Relaxed structures from a DFT study of a Si dangling bond (backed by three Si, a centre of the Pb family) near the interface of Si2N2O on Si(001)

They can include metastable forms and reference structures, such as a clean host or a free molecule. Learned potentials proposed many of the starting structures, and made any amorphous part.

A reaction's end (H8N50O25Si161, charge +1, net moment 1 μB), relaxed in r2SCAN:
244
Lattice="11.5491 0 0 0 11.5491 0 -0.0578 0.2343 28.0609" pbc="T T T"
O 7.362 7.474 0.107
N 11.325 0.233 0.174
N 3.502 3.331 0.365
Si 9.492 3.913 0.719
Si 6.538 11.481 0.675
Si 1.381 0.331 0.897
Si 5.102 3.698 0.924
Si 5.896 7.627 0.868
Si 1.362 7.764 0.911
Si 9.699 0.097 0.988
Si 10.474 7.806 0.992
Si 2.075 4.02 1.146
Si 1.895 9.804 2.039
Si 5.813 1.807 2.105
Si 9.617 5.869 2.08
Si 5.96 9.641 2.098
Si 9.521 2.062 2.25
Si 5.583 5.707 2.187
Si 9.753 9.672 2.252
Si 1.668 2.083 2.414
Si 1.917 5.978 2.368
Si 7.639 5.809 3.447
Si 3.894 9.752 3.375
Si 3.804 1.912 3.482
Si 7.62 1.985 3.591
Si 11.467 5.771 3.598
Si 7.781 9.613 3.57
Si 0.088 9.743 3.616
Si 11.353 2.039 3.741
Si 3.822 5.923 3.689
Si 3.82 0.04 4.88
Si 3.825 3.875 4.866
Si 7.662 3.932 4.896
Si 7.673 7.699 4.913
Si 11.524 7.761 4.916
Si 3.857 7.891 4.91
Si 7.689 11.575 4.911
Si 11.502 0.071 5.009
Si 11.467 3.943 5.048
Si 5.732 3.929 6.248
Si 1.917 0.066 6.29
Si 5.744 0.053 6.253
Si 1.92 3.889 6.267
Si 9.532 3.93 6.336
Si 9.594 7.743 6.296
Si 1.916 7.779 6.268
Si 5.756 7.794 6.296
Si 9.569 11.589 6.333
Si 1.911 1.99 7.647
Si 5.746 2 7.606
Si 1.928 5.82 7.608
Si 5.72 5.834 7.633
Si 1.886 9.692 7.649
Si 9.568 1.988 7.663
Si 9.574 5.834 7.687
Si 5.741 9.714 7.659
Si 9.563 9.669 7.683
Si 3.832 2.012 8.992
Si 7.642 1.996 9.009
Si 11.518 1.992 8.99
Si -0.001 5.793 8.977
Si 3.808 5.81 9.012
Si 7.634 5.827 9.021
Si 3.809 9.705 9.021
Si 7.636 9.712 9.043
Si 11.52 9.681 9.015
Si -0.008 7.713 10.318
Si 3.802 7.743 10.336
Si 7.621 7.759 10.348
Si 3.819 0.117 10.368
Si 7.636 0.105 10.397
Si -0.021 3.891 10.39
Si 3.801 3.896 10.413
Si 7.641 3.894 10.403
Si 11.52 11.633 10.355
Si 9.593 7.727 11.617
Si 1.895 0.148 11.726
Si 9.592 3.882 11.748
Si 1.895 7.741 11.707
Si 5.702 7.73 11.703
Si 9.594 11.622 11.702
Si 5.71 0.123 11.774
Si 1.875 3.886 11.81
Si 5.715 3.879 11.787
Si 9.615 9.638 12.948
Si 9.531 5.858 13.03
Si 1.894 9.727 12.96
Si 5.69 9.675 12.991
Si 9.608 1.949 13.132
Si 1.888 5.842 13.131
Si 5.721 5.818 13.101
Si 1.87 1.991 13.26
Si 5.7 2.014 13.256
Si 7.664 9.543 14.211
Si 3.765 9.708 14.338
Si -0.009 9.78 14.287
Si 11.43 5.975 14.382
Si 7.717 1.927 14.52
Si 3.833 5.824 14.508
Si 7.65 5.788 14.454
Si 11.458 1.944 14.638
Si 3.768 1.974 14.717
Si 7.66 11.367 15.603
Si 11.243 4.077 15.74
Si 7.589 7.745 15.736
Si 3.781 7.821 15.723
Si -0.029 7.957 15.697
Si 7.836 3.895 15.869
Si 3.797 11.442 15.922
Si 11.431 11.45 15.946
Si 3.904 4.018 16.071
H 1.142 4.39 16.323
Si 9.542 8.212 16.916
Si 5.848 10.699 16.906
Si 1.873 7.894 17.092
Si 5.653 8.186 17.069
Si 5.955 3.672 17.233
Si 9.37 11.122 17.175
Si 1.83 11.12 17.266
Si 9.654 4.393 17.401
Si 2.148 4.721 17.573
O 9.333 1.024 18
N 1.912 9.461 17.99
N 1.741 6.333 18.08
N 9.101 9.585 18.055
N 6.118 2.204 18.265
O 5.32 7.266 18.43
O 1.549 3.528 18.507
Si 9.768 6.582 18.494
N 1.942 0.678 18.609
N 6.345 4.705 18.623
Si 6.178 0.502 18.732
N 8.262 7.152 19.119
Si 1.753 2.206 19.447
Si 5.519 5.979 19.421
Si 8.887 1.462 19.486
Si 6.684 3.274 19.506
Si 8.303 8.855 19.49
N 4.876 11.22 19.609
Si 3.336 0.344 19.717
Si 1.118 6.584 19.733
N 11.027 7.059 19.652
Si 1.659 9.472 19.697
N 7.527 0.489 19.871
N 8.295 3.033 19.948
O 6.821 9.393 19.931
N 3.402 2.052 19.97
N 4.104 5.124 19.954
H 7.928 6.684 19.957
O 0.078 9.671 20.025
O 10.159 1.171 20.445
N 2.108 7.931 20.36
N 2.526 10.642 20.61
Si 4.149 3.404 20.675
Si 10.848 8.425 20.734
O 5.748 3.138 20.843
N 1.357 5.314 20.789
O 6.258 6.469 20.838
Si 5.526 10.02 20.761
N 0.834 2.496 20.945
N 9.23 8.801 20.95
Si 3.022 5.475 21.24
N 4.737 8.6 21.437
Si 7.514 0.349 21.593
Si 10.871 2.068 21.601
Si 8.47 3.281 21.681
O 10.08 3.505 21.782
Si 1.364 3.905 21.807
Si 3.089 8.142 21.823
N 3.086 3.886 21.875
N 6.045 11.152 21.987
H 7.728 4.461 22.102
Si 5.912 7.456 22.119
O -0.017 8.211 22.192
Si 2.432 10.79 22.289
N 8.731 10.99 22.339
N 8.062 1.787 22.479
N 3.076 6.585 22.511
Si 8.689 9.306 22.495
O 3.627 0.198 22.701
N 7.173 8.485 22.75
O 1.084 11.435 22.847
N 2.605 9.271 22.999
Si 5.143 0.339 23.219
N 10.766 1.431 23.222
Si 9.15 0.727 23.417
N 5.176 2.052 23.381
N 0.82 4.269 23.439
H 6.057 2.543 23.451
N 5.389 6.394 23.472
H 6.801 8.8 23.648
Si 11.102 8.082 23.756
Si 0.824 1.092 23.904
O 7.949 6.062 23.863
N 10.537 6.503 23.933
N 9.736 9.132 23.922
N 2.207 2.136 23.96
Si 3.784 5.98 24.001
Si 3.881 2.614 24.311
N 3.501 4.323 24.448
Si 11.321 5.106 24.423
Si 6.533 5.968 24.62
Si 1.896 3.689 24.686
Si 2.198 9.37 24.657
Si 9.214 5.946 24.821
N 5.404 11.361 24.812
N 0.883 8.224 24.851
N 8.521 11.573 24.904
N 9.877 4.355 25.011
H 1.783 10.707 24.954
H 5.226 10.41 25.111
O 6.549 4.464 25.224
Si 9.207 10.042 25.289
N 3.212 6.8 25.407
O 0.573 0.723 25.464
O 6.442 7.112 25.781
O 3.456 9.31 25.752
N 0.682 5.53 25.869
Si 1.515 6.987 25.879
N 4.128 2.076 25.975
Si 5.415 0.969 26.077
N 6.858 1.953 26.145
O 8.078 9.195 26.112
O 8.924 6.689 26.238
N 9.792 1.743 26.322
N 1.633 3.239 26.344
O 10.417 10.497 26.284
Si 8.256 0.984 26.373
Si 9.76 3.439 26.444
Si 10.978 0.485 26.55
Si 6.872 3.621 26.601
Si 7.707 7.707 26.611
Si 3.553 7.952 26.658
Si 2.942 2.43 27.154
Si 0.796 4.422 27.264
N 8.367 3.887 27.361
N 1.991 7.671 27.396
O 5.445 11.646 27.459
O 5.777 4.236 27.579
H 10.013 8.19 27.642
N 10.784 3.991 27.694
O 4.723 8.023 27.733
O 2.408 1.009 27.793
N 8.14 0.287 28.005

A reaction's end (H8N50O25Si161, charge +1, net moment 1 μB), relaxed in r2SCAN:
244
Lattice="11.5491 0 0 0 11.5491 0 -0.0578 0.2343 28.0609" pbc="T T T"
O 7.364 7.48 0.109
N 11.325 0.239 0.173
N 3.5 3.334 0.366
Si 9.49 3.917 0.719
Si 6.539 11.485 0.672
Si 1.381 0.335 0.895
Si 5.101 3.702 0.923
Si 5.899 7.631 0.87
Si 1.365 7.769 0.915
Si 9.699 0.101 0.986
Si 10.477 7.809 0.993
Si 2.074 4.024 1.145
Si 1.897 9.809 2.041
Si 5.814 1.81 2.103
Si 9.62 5.872 2.08
Si 5.964 9.645 2.099
Si 9.523 2.065 2.248
Si 5.587 5.709 2.187
Si 9.755 9.675 2.25
Si 1.67 2.087 2.414
Si 1.92 5.981 2.37
Si 7.642 5.811 3.447
Si 3.898 9.755 3.375
Si 3.807 1.914 3.48
Si 7.622 1.986 3.59
Si 11.47 5.772 3.597
Si 7.785 9.616 3.57
Si 0.09 9.746 3.615
Si 11.355 2.04 3.739
Si 3.827 5.925 3.689
Si 3.827 0.042 4.88
Si 3.831 3.876 4.864
Si 7.667 3.933 4.895
Si 7.678 7.7 4.911
Si 11.529 7.762 4.913
Si 3.865 7.893 4.91
Si 7.694 11.578 4.909
Si 11.506 0.073 5.008
Si 11.471 3.943 5.046
Si 5.738 3.931 6.246
Si 1.922 0.067 6.287
Si 5.752 0.053 6.254
Si 1.925 3.888 6.263
Si 9.537 3.929 6.334
Si 9.6 7.742 6.293
Si 1.922 7.778 6.263
Si 5.763 7.796 6.297
Si 9.574 11.589 6.331
Si 1.917 1.99 7.644
Si 5.753 2.002 7.605
Si 1.933 5.819 7.602
Si 5.727 5.835 7.633
Si 1.895 9.691 7.641
Si 9.576 1.988 7.661
Si 9.581 5.833 7.685
Si 5.753 9.715 7.662
Si 9.571 9.668 7.679
Si 3.839 2.015 8.99
Si 7.65 1.996 9.006
Si 11.526 1.991 8.988
Si 0.006 5.79 8.973
Si 3.812 5.811 9.007
Si 7.643 5.827 9.02
Si 3.816 9.704 9.015
Si 7.651 9.707 9.048
Si 11.529 9.674 9.005
Si 0.004 7.71 10.312
Si 3.804 7.744 10.328
Si -0.009 11.624 10.342
Si 3.819 0.116 10.36
Si 7.653 0.107 10.397
Si -0.008 3.889 10.39
Si 3.799 3.898 10.41
Si 7.653 3.893 10.4
Si 7.637 7.752 10.357
Si 9.615 7.713 11.624
Si 1.901 0.151 11.729
Si 9.603 3.886 11.747
Si 1.901 7.741 11.703
Si 5.704 7.721 11.693
Si 9.62 11.616 11.694
Si 5.717 0.102 11.759
Si 1.881 3.891 11.819
Si 5.723 3.887 11.772
Si 9.63 9.634 12.943
Si 1.898 9.727 12.956
Si 5.682 9.659 12.991
Si 9.694 1.951 13.127
Si 5.709 5.816 13.099
Si 9.593 5.847 13.052
Si 1.897 5.853 13.134
Si 5.641 2.012 13.222
Si 1.863 1.99 13.266
Si 7.667 9.489 14.187
Si 7.697 1.655 14.305
Si 3.762 9.685 14.345
Si -0.003 9.803 14.286
Si 7.664 5.831 14.406
Si 11.471 5.961 14.436
Si 3.833 5.798 14.517
Si 3.754 1.974 14.727
Si 11.496 2.019 14.717
H 8.126 2.757 15.446
Si 7.654 11.278 15.616
Si 3.766 7.796 15.732
Si -0.027 7.982 15.683
Si 7.593 7.742 15.76
Si 11.502 4.152 15.918
Si 3.785 11.43 15.914
Si 11.445 11.473 15.945
Si 3.77 4.002 16.088
Si 7.799 4.205 16.081
Si 9.558 8.222 16.927
Si 5.822 10.682 16.914
Si 1.849 7.866 17.1
Si 5.634 8.175 17.077
Si 9.391 11.129 17.177
Si 5.835 3.678 17.256
Si 1.828 11.105 17.276
Si 9.727 4.482 17.424
Si 1.778 4.645 17.357
O 9.308 1.041 17.979
N 1.677 6.305 18.048
N 1.908 9.446 17.99
N 9.106 9.603 18.059
N 6.099 2.207 18.25
O 1.49 3.507 18.516
Si 9.789 6.608 18.526
O 5.316 7.278 18.451
N 1.942 0.666 18.612
N 6.299 4.71 18.629
Si 6.167 0.504 18.728
N 8.266 7.173 19.114
Si 1.74 2.207 19.441
Si 5.5 5.992 19.449
Si 8.875 1.475 19.474
Si 6.668 3.277 19.498
Si 8.308 8.871 19.498
N 4.87 11.22 19.602
Si 3.33 0.349 19.72
Si 1.124 6.564 19.714
N 11.033 7.067 19.683
Si 1.666 9.462 19.699
N 7.518 0.501 19.863
N 8.283 3.046 19.934
H 7.912 6.703 19.944
O 6.824 9.406 19.935
N 3.392 2.059 19.965
N 4.115 5.141 20.012
O 0.088 9.676 20.033
O 10.147 1.178 20.43
N 2.116 7.919 20.354
N 2.534 10.635 20.613
Si 4.137 3.414 20.679
Si 10.859 8.434 20.749
O 5.737 3.122 20.834
N 1.347 5.312 20.8
O 6.281 6.486 20.844
Si 5.519 10.022 20.761
N 0.83 2.482 20.954
N 9.237 8.813 20.957
Si 3.007 5.474 21.263
N 4.737 8.599 21.44
Si 7.506 0.356 21.587
Si 10.861 2.067 21.594
Si 8.461 3.289 21.669
O 10.072 3.506 21.771
Si 1.353 3.898 21.806
Si 3.086 8.138 21.826
N 3.072 3.878 21.888
N 6.037 11.159 21.983
H 7.722 4.47 22.093
Si 5.915 7.463 22.126
O -0.007 8.231 22.207
Si 2.43 10.789 22.29
N 8.72 10.998 22.338
N 8.055 1.795 22.47
N 3.059 6.589 22.53
Si 8.688 9.314 22.499
O 3.621 0.203 22.705
N 7.171 8.496 22.757
O 1.079 11.432 22.846
N 2.608 9.273 23.002
Si 5.138 0.343 23.218
N 10.758 1.431 23.216
Si 9.142 0.734 23.413
N 5.173 2.055 23.383
H 6.054 2.549 23.449
N 0.81 4.266 23.445
N 5.385 6.397 23.474
H 6.792 8.827 23.646
Si 11.104 8.094 23.766
Si 0.818 1.092 23.898
O 7.948 6.071 23.864
N 10.538 6.514 23.937
N 9.734 9.142 23.927
N 2.202 2.134 23.966
Si 3.779 5.984 24.008
Si 3.876 2.617 24.31
Si 11.321 5.114 24.427
N 3.496 4.325 24.454
Si 6.531 5.973 24.62
Si 1.89 3.686 24.685
Si 2.204 9.376 24.66
Si 9.213 5.957 24.822
N 5.403 11.364 24.811
N 0.884 8.236 24.862
N 8.516 11.583 24.903
N 9.874 4.365 25.013
H 1.798 10.717 24.954
H 5.228 10.414 25.111
O 6.55 4.47 25.224
Si 9.2 10.051 25.29
N 3.212 6.801 25.418
O 0.563 0.722 25.457
O 6.438 7.115 25.784
O 3.461 9.312 25.756
N 0.677 5.541 25.875
Si 1.516 6.995 25.885
N 4.125 2.079 25.975
Si 5.413 0.974 26.075
N 6.856 1.959 26.148
O 8.069 9.205 26.113
O 8.923 6.701 26.238
N 9.79 1.752 26.325
N 1.628 3.243 26.346
O 10.405 10.505 26.292
Si 8.254 0.992 26.372
Si 9.758 3.447 26.445
Si 10.974 0.491 26.55
Si 6.87 3.627 26.601
Si 7.703 7.715 26.61
Si 3.555 7.956 26.663
Si 2.939 2.435 27.152
Si 0.794 4.428 27.264
N 8.365 3.894 27.364
N 1.994 7.677 27.403
O 5.446 11.649 27.458
O 5.775 4.243 27.578
H 10.022 8.188 27.641
N 10.783 3.996 27.696
O 4.723 8.028 27.74
O 2.407 1.013 27.793
N 8.14 0.292 28.005

A reaction's end (H8N50O25Si161, charge +1, net moment 1 μB), relaxed in r2SCAN:
244
Lattice="11.5491 0 0 0 11.5491 0 -0.0578 0.2343 28.0609" pbc="T T T"
O 7.362 7.477 0.108
N 11.324 0.237 0.176
N 3.499 3.332 0.368
Si 9.489 3.917 0.719
Si 6.537 11.484 0.674
Si 1.38 0.333 0.897
Si 5.099 3.7 0.924
Si 5.897 7.628 0.87
Si 1.361 7.766 0.915
Si 9.698 0.099 0.988
Si 10.475 7.806 0.992
Si 2.072 4.022 1.146
Si 1.895 9.806 2.04
Si 5.813 1.808 2.103
Si 9.619 5.87 2.08
Si 5.962 9.642 2.098
Si 9.522 2.064 2.248
Si 5.585 5.707 2.187
Si 9.754 9.672 2.25
Si 1.668 2.084 2.414
Si 1.918 5.978 2.369
Si 7.642 5.806 3.444
Si 3.896 9.75 3.374
Si 3.805 1.91 3.48
Si 7.622 1.982 3.588
Si 11.468 5.768 3.597
Si 7.784 9.611 3.568
Si 0.089 9.741 3.615
Si 11.354 2.036 3.74
Si 3.824 5.921 3.688
Si 3.829 3.872 4.863
Si 7.667 3.929 4.893
Si 7.679 7.693 4.907
Si 11.528 7.757 4.913
Si 3.862 7.888 4.908
Si 3.825 11.587 4.878
Si 7.694 11.573 4.906
Si 11.506 0.068 5.008
Si 11.471 3.939 5.046
Si 5.738 3.924 6.242
Si 5.752 11.598 6.249
Si 1.921 0.061 6.287
Si 1.924 3.884 6.264
Si 9.536 3.924 6.332
Si 9.598 7.736 6.291
Si 1.92 7.773 6.264
Si 5.763 7.784 6.289
Si 9.572 11.584 6.329
Si 1.918 1.984 7.643
Si 5.755 1.997 7.601
Si 1.935 5.815 7.604
Si 5.728 5.825 7.63
Si 1.892 9.686 7.644
Si 5.754 9.704 7.646
Si 9.573 1.982 7.659
Si 9.579 5.827 7.684
Si 9.568 9.661 7.676
Si 3.842 2.006 8.986
Si 7.649 1.992 9.006
Si 11.524 1.984 8.984
Si 0.005 5.787 8.972
Si 3.817 5.801 9.007
Si 7.641 5.817 9.02
Si 3.825 9.691 9.002
Si 7.644 9.697 9.037
Si 11.523 9.67 9.007
Si 3.845 0.099 10.343
Si -0.003 7.704 10.315
Si 3.817 7.737 10.323
Si 7.63 7.747 10.348
Si 11.524 11.622 10.345
Si 7.636 0.093 10.384
Si -0.011 3.882 10.383
Si 3.813 3.887 10.41
Si 7.651 3.887 10.407
Si 9.601 7.704 11.62
Si 1.918 0.108 11.684
Si 9.61 3.88 11.749
Si 1.91 7.727 11.688
Si 5.709 7.72 11.701
Si 9.591 11.603 11.686
Si 5.72 0.113 11.772
Si 1.882 3.877 11.803
Si 5.726 3.874 11.79
Si 9.606 9.624 12.94
Si 1.911 9.707 12.949
Si 5.693 9.665 12.989
Si 9.586 1.935 13.12
Si 1.925 5.841 13.12
Si 5.728 5.814 13.105
Si 9.546 5.842 13.052
Si 1.936 1.944 13.209
Si 5.709 2.005 13.252
Si 7.663 9.534 14.216
Si 3.772 9.691 14.341
Si -0.008 9.762 14.255
Si 11.474 6.022 14.359
Si 11.503 1.667 14.481
Si 7.715 1.928 14.539
Si 3.846 5.802 14.517
Si 7.653 5.788 14.463
Si 3.784 1.975 14.721
H 0.038 2.996 15.475
Si 7.652 11.362 15.602
Si 7.593 7.743 15.748
Si 3.78 7.805 15.728
Si -0.018 7.981 15.708
Si 7.778 3.902 15.884
Si 3.803 11.434 15.912
Si 11.437 11.375 15.972
Si 3.79 4.009 16.089
Si 11.47 4.508 16.086
Si 9.545 8.209 16.933
Si 5.845 10.691 16.912
Si 1.882 7.885 17.115
Si 5.649 8.18 17.075
Si 5.876 3.675 17.235
Si 9.351 11.118 17.179
Si 1.856 11.108 17.278
Si 9.579 4.459 17.413
Si 1.848 4.7 17.408
O 9.333 1.024 17.994
N 1.928 9.458 18.002
N 1.732 6.349 18.089
N 9.095 9.592 18.062
N 6.093 2.203 18.258
O 5.316 7.275 18.442
O 1.506 3.518 18.507
Si 9.75 6.591 18.533
N 1.942 0.677 18.607
N 6.314 4.706 18.618
Si 6.162 0.506 18.733
N 8.244 7.178 19.129
Si 1.743 2.217 19.44
Si 5.507 5.986 19.435
Si 8.879 1.466 19.48
Si 6.666 3.274 19.495
Si 8.296 8.874 19.503
N 4.865 11.223 19.61
Si 3.327 0.356 19.726
Si 1.121 6.584 19.734
N 11.018 7.056 19.678
Si 1.659 9.475 19.709
N 7.519 0.495 19.866
N 8.283 3.038 19.932
O 6.814 9.408 19.94
N 3.391 2.064 19.968
N 4.117 5.139 20.003
H 7.889 6.712 19.96
O 0.074 9.671 20.02
O 10.148 1.177 20.442
N 2.102 7.937 20.375
N 2.519 10.652 20.62
Si 4.141 3.418 20.678
Si 10.847 8.431 20.743
O 5.74 3.128 20.838
N 1.352 5.318 20.8
O 6.27 6.485 20.842
Si 5.513 10.027 20.767
N 0.829 2.493 20.95
N 9.229 8.817 20.958
Si 3.014 5.479 21.26
N 4.731 8.604 21.445
Si 7.505 0.358 21.59
Si 10.862 2.075 21.598
Si 8.459 3.29 21.667
O 10.069 3.511 21.772
Si 1.357 3.905 21.807
Si 3.082 8.146 21.837
N 3.077 3.884 21.888
N 6.035 11.163 21.988
H 7.718 4.471 22.085
Si 5.91 7.463 22.123
O -0.017 8.234 22.203
Si 2.427 10.798 22.298
N 8.72 11 22.342
N 8.053 1.798 22.472
N 3.06 6.592 22.53
Si 8.683 9.316 22.502
O 3.62 0.21 22.708
N 7.168 8.495 22.756
O 1.076 11.437 22.857
N 2.606 9.281 23.012
Si 5.138 0.348 23.222
N 10.757 1.44 23.22
Si 9.141 0.738 23.415
N 5.173 2.06 23.388
H 6.052 2.556 23.448
N 0.811 4.269 23.443
N 5.384 6.398 23.474
H 6.791 8.817 23.65
Si 11.099 8.094 23.764
Si 0.816 1.101 23.904
O 7.947 6.069 23.862
N 10.536 6.514 23.935
N 9.73 9.142 23.928
N 2.201 2.14 23.967
Si 3.779 5.986 24.009
Si 3.875 2.621 24.313
Si 11.319 5.114 24.424
N 3.495 4.329 24.457
Si 6.53 5.974 24.619
Si 1.889 3.693 24.688
Si 2.196 9.381 24.668
Si 9.211 5.957 24.82
N 5.399 11.366 24.814
N 0.879 8.235 24.861
N 8.516 11.585 24.906
N 9.873 4.365 25.013
H 1.783 10.719 24.967
H 5.207 10.418 25.114
O 6.548 4.471 25.225
Si 9.199 10.053 25.292
N 3.211 6.806 25.416
O 0.563 0.731 25.463
O 6.438 7.118 25.782
O 3.453 9.317 25.764
N 0.68 5.537 25.871
Si 1.514 6.994 25.883
N 4.123 2.08 25.977
Si 5.411 0.975 26.078
O 8.07 9.206 26.117
N 6.854 1.96 26.151
O 8.922 6.701 26.237
N 9.787 1.753 26.329
N 1.628 3.243 26.348
O 10.407 10.506 26.291
Si 8.252 0.993 26.375
Si 9.756 3.448 26.445
Si 10.973 0.493 26.552
Si 6.868 3.629 26.602
Si 7.703 7.715 26.61
Si 3.551 7.957 26.665
Si 2.937 2.434 27.154
Si 0.794 4.428 27.265
N 8.363 3.896 27.364
N 1.989 7.674 27.403
O 5.443 11.651 27.461
O 5.772 4.243 27.579
H 10.019 8.185 27.64
N 10.781 3.999 27.696
O 4.72 8.026 27.741
O 2.406 1.011 27.794
N 8.138 0.291 28.007

A reaction's end (H8N50O25Si161, charge +1, net moment 1 μB), relaxed in r2SCAN:
244
Lattice="11.5491 0 0 0 11.5491 0 -0.0578 0.2343 28.0609" pbc="T T T"
O 7.356 7.475 0.106
N 11.324 0.232 0.173
N 3.496 3.334 0.364
Si 9.49 3.912 0.715
Si 6.539 11.484 0.67
Si 1.379 0.334 0.892
Si 5.095 3.697 0.924
Si 5.892 7.629 0.863
Si 1.365 7.767 0.906
Si 9.7 0.099 0.983
Si 10.476 7.808 0.993
Si 2.07 4.026 1.138
Si 1.898 9.807 2.044
Si 5.812 1.809 2.113
Si 9.622 5.87 2.083
Si 5.961 9.643 2.101
Si 5.587 5.709 2.191
Si 9.525 2.066 2.253
Si 9.758 9.674 2.255
Si 1.673 2.089 2.417
Si 1.921 5.981 2.368
Si 7.645 5.813 3.448
Si 3.898 9.758 3.378
Si 3.807 1.913 3.488
Si 7.625 1.988 3.593
Si 11.472 5.777 3.6
Si 7.785 9.619 3.569
Si 0.093 9.749 3.618
Si 11.36 2.041 3.743
Si 3.827 5.927 3.691
Si 3.831 0.043 4.891
Si 3.832 3.881 4.875
Si 7.669 3.938 4.902
Si 7.684 7.703 4.915
Si 11.533 7.766 4.922
Si 3.865 7.896 4.918
Si 7.698 11.58 4.915
Si 11.513 0.076 5.018
Si 11.477 3.949 5.053
Si 1.928 0.071 6.299
Si 5.758 0.062 6.26
Si 1.928 3.893 6.276
Si 5.744 3.935 6.253
Si 9.541 3.934 6.339
Si 1.925 7.785 6.274
Si 5.769 7.803 6.299
Si 9.603 7.751 6.299
Si 9.578 11.596 6.337
Si 5.761 2.008 7.615
Si 1.939 5.829 7.616
Si 5.736 5.843 7.639
Si 1.923 1.994 7.657
Si 9.582 1.995 7.671
Si 9.588 5.842 7.691
Si 1.901 9.697 7.659
Si 5.764 9.723 7.666
Si 9.578 9.676 7.687
Si -0.019 2.001 8.998
Si 3.85 2.022 8.998
Si 7.658 2.007 9.018
Si 0.01 5.799 8.983
Si 3.825 5.817 9.016
Si 7.65 5.831 9.028
Si -0.019 9.691 9.021
Si 3.832 9.715 9.021
Si 7.66 9.721 9.055
Si 0.005 7.723 10.321
Si 3.827 7.756 10.333
Si -0.016 0.093 10.364
Si 3.838 0.123 10.367
Si 7.661 0.117 10.409
Si -0.005 3.899 10.398
Si 3.818 3.904 10.418
Si 7.662 3.903 10.415
Si 7.647 7.765 10.358
Si 9.616 7.726 11.637
Si 9.617 0.106 11.729
Si 1.915 0.166 11.722
Si 5.724 7.722 11.711
Si 1.918 7.759 11.692
Si 5.73 0.128 11.775
Si 1.894 3.9 11.814
Si 5.735 3.881 11.794
Si 9.614 3.893 11.763
Si 1.906 9.743 12.948
Si 9.626 9.655 12.946
Si 5.698 9.676 12.988
Si 5.75 5.814 13.117
Si 1.923 5.872 13.112
Si 9.575 5.858 13.058
Si 9.657 1.983 13.177
Si 1.891 1.998 13.259
Si 5.721 2.009 13.255
Si 7.673 9.538 14.211
Si 3.771 9.698 14.339
Si 0.004 9.827 14.28
Si 11.496 5.991 14.39
Si 7.735 1.939 14.53
Si 3.85 5.803 14.511
Si 7.681 5.772 14.473
Si -0.031 2.043 14.692
Si 3.788 1.989 14.71
Si 7.656 11.368 15.592
Si 7.598 7.744 15.737
Si 3.776 7.805 15.718
Si -0.025 7.997 15.664
Si 0 4.191 15.849
Si 7.822 3.886 15.908
Si 3.797 11.444 15.906
Si 11.436 11.498 15.935
Si 3.807 4.005 16.086
Si 9.558 8.221 16.912
Si 5.844 10.692 16.899
Si 1.853 7.869 17.086
Si 5.647 8.176 17.066
Si 5.895 3.671 17.232
Si 9.365 11.12 17.173
Si 9.739 4.418 17.327
Si 1.798 4.649 17.332
Si 1.823 11.108 17.261
O 9.286 1.01 17.999
N 1.687 6.308 18.029
N 1.901 9.448 17.977
N 9.101 9.589 18.05
N 6.087 2.196 18.262
H 10.088 3.348 18.284
O 5.316 7.268 18.432
O 1.492 3.509 18.489
Si 9.771 6.58 18.471
N 1.93 0.664 18.6
N 6.309 4.696 18.624
Si 6.157 0.499 18.73
N 8.259 7.154 19.089
Si 1.726 2.209 19.421
Si 5.5 5.979 19.427
Si 8.853 1.461 19.487
Si 6.645 3.267 19.508
Si 8.298 8.848 19.483
N 11.021 7.046 19.646
N 4.857 11.213 19.602
Si 3.317 0.345 19.711
Si 1.116 6.558 19.689
Si 1.653 9.457 19.687
N 7.501 0.479 19.873
H 7.91 6.672 19.914
O 6.813 9.387 19.924
N 3.373 2.054 19.959
N 8.246 3.02 19.967
N 4.106 5.137 19.997
O 0.073 9.656 20.022
N 2.106 7.913 20.339
O 10.128 1.168 20.441
N 2.516 10.633 20.603
Si 4.118 3.412 20.664
Si 10.845 8.404 20.724
Si 5.511 10.01 20.749
O 5.711 3.12 20.844
N 1.338 5.312 20.784
O 6.272 6.475 20.832
N 0.809 2.487 20.937
N 9.225 8.788 20.945
Si 2.998 5.471 21.246
N 4.727 8.588 21.431
Si 7.494 0.337 21.592
Si 10.847 2.066 21.592
Si 8.436 3.27 21.685
O 10.048 3.496 21.786
Si 1.339 3.901 21.787
Si 3.076 8.13 21.81
N 3.056 3.876 21.877
N 6.027 11.135 21.986
H 7.695 4.443 22.125
Si 5.908 7.451 22.11
O -0.022 8.201 22.188
Si 2.418 10.78 22.279
N 8.715 10.979 22.338
N 8.039 1.773 22.488
N 3.051 6.581 22.52
Si 8.682 9.296 22.487
N 7.164 8.481 22.748
O 3.61 11.735 22.71
O 1.07 11.421 22.843
N 2.594 9.261 22.989
Si 5.13 0.324 23.216
N 10.751 1.423 23.216
Si 9.137 0.718 23.409
N 5.169 2.035 23.384
H 6.049 2.533 23.421
N 0.803 4.259 23.437
N 5.378 6.388 23.468
H 6.772 8.832 23.624
Si 11.098 8.078 23.749
Si 0.811 1.083 23.892
O 7.941 6.064 23.868
N 10.529 6.501 23.936
N 9.731 9.127 23.92
N 2.199 2.121 23.962
Si 3.772 5.974 23.994
Si 3.874 2.607 24.3
N 3.492 4.314 24.444
Si 11.313 5.102 24.422
Si 6.521 5.968 24.616
Si 2.196 9.365 24.645
Si 1.887 3.675 24.668
Si 9.206 5.946 24.823
N 0.878 8.223 24.849
N 5.397 11.352 24.814
N 8.518 11.567 24.906
N 9.868 4.354 25.016
H 1.791 10.704 24.95
H 5.212 10.405 25.118
O 6.542 4.466 25.228
Si 9.202 10.035 25.285
N 3.205 6.785 25.413
O 0.563 0.715 25.456
O 3.457 9.299 25.741
O 6.429 7.109 25.783
N 0.662 5.539 25.876
Si 1.507 6.987 25.876
N 4.124 2.075 25.972
Si 5.41 0.968 26.069
N 6.856 1.95 26.148
O 8.073 9.194 26.116
O 8.916 6.687 26.243
N 9.787 1.74 26.329
N 1.627 3.243 26.338
O 10.407 10.492 26.292
Si 8.252 0.981 26.366
Si 9.756 3.435 26.444
Si 10.972 0.479 26.544
Si 6.869 3.619 26.598
Si 7.697 7.705 26.605
Si 3.55 7.945 26.651
Si 2.937 2.435 27.143
Si 0.79 4.425 27.255
N 8.363 3.884 27.366
N 1.987 7.674 27.395
O 5.443 11.652 27.462
O 5.778 4.23 27.585
H 10.015 8.184 27.643
N 10.783 3.983 27.698
O 4.711 8.022 27.739
O 2.405 1.016 27.795
N 8.139 0.287 28.01
